Crystal record: Na3LiPtO4 (Cm)

Na3LiPtO4 was derived from Li4IrO4 (I4/m; itself a constructed crystal) by replacing Ir by Pt, then replacing 75% of the Li by Na in an ordered pattern.

How was it computed?
Our DFT code relaxed the cell in r2SCAN, with our DFT code's soft PAW datasets, plane waves to 500 eV, Gaussian smearing of 0.1 eV. A copy was also relaxed with the machine-learned potential MACE-MPA-0 and r2SCAN+rVV10 (our DFT code).

Computing times, on virtual CPUs of a shared AMD EPYC server
Method | k-points | One run
r2SCAN (our DFT code) | 9×9×9 | 3 min on 1 CPU
r2SCAN (VASP) | 9×9×9 | not given
OFR2 (VASP) | 9×9×9 | not given
r2SCAN+rVV10 (our DFT code) | 9×9×9 | 1.7 min on 1 CPU
HSE06 (our DFT code) | 9×9×9 | 2.5 min on 8 CPUs
MACE-MPA-0 | n/a | under 1 s on 1 CPU
One run is the wall time to compute the 9-atom cell from scratch, at fixed geometry with those k-points, plus any analysis of its bands, orbitals and charges, which differs between methods.

The density of states is a broadened average over interpolated bands, and can be 20% or more from the value at the Fermi level itself. A review of the runs doubts the band gap and density of states, as a missing or small moment may come from starting with too little spin, or none.

Where are the atoms?
The crystal is monoclinic (Cm). Its primitive cell in JSON:
{"lattice_angstrom": [[-3.64, 3.583, 2.2597], [3.64, -3.583, 2.2597], [3.5102, 3.4478, -2.2597]], "species": ["Li", "Na", "Na", "Na", "O", "O", "O", "O", "Pt"], "fractional": [[0.1864, 0.3548, 0.5412], [0.8081, 0.5912, 0.3993], [0.595, 0.1948, 0.7898], [0.4071, 0.811, 0.2181], [0.0849, 0.7577, 0.8426], [0.9242, 0.2672, 0.1914], [0.262, 0.1018, 0.3638], [0.7355, 0.9151, 0.6506], [0.9967, 0.0065, 0.0031]]}

What is known of its stability?
At 0 K, MACE-MPA-0 finds it unstable, with imaginary vibration at the zone centre (down to 120i cm⁻¹). Its r2SCAN energy of mixing from Li4PtO4 and Na4PtO4 in the I4/m structure is +24 meV/atom.

What does the calculation predict?
Property | r2SCAN | MACE-MPA-0 | r2SCAN+rVV10
Formation energy (eV/atom) | −1.324 | −1.350 | −1.340
Volume per atom (Å³) | 12.62 | 13.51 | 12.36
Density of states within 0.4 eV of E_F (states/eV per atom) | 0.73 | n/a | 0.72

It has no band gap in r2SCAN, and the states at the Fermi level are mainly O p and Pt d.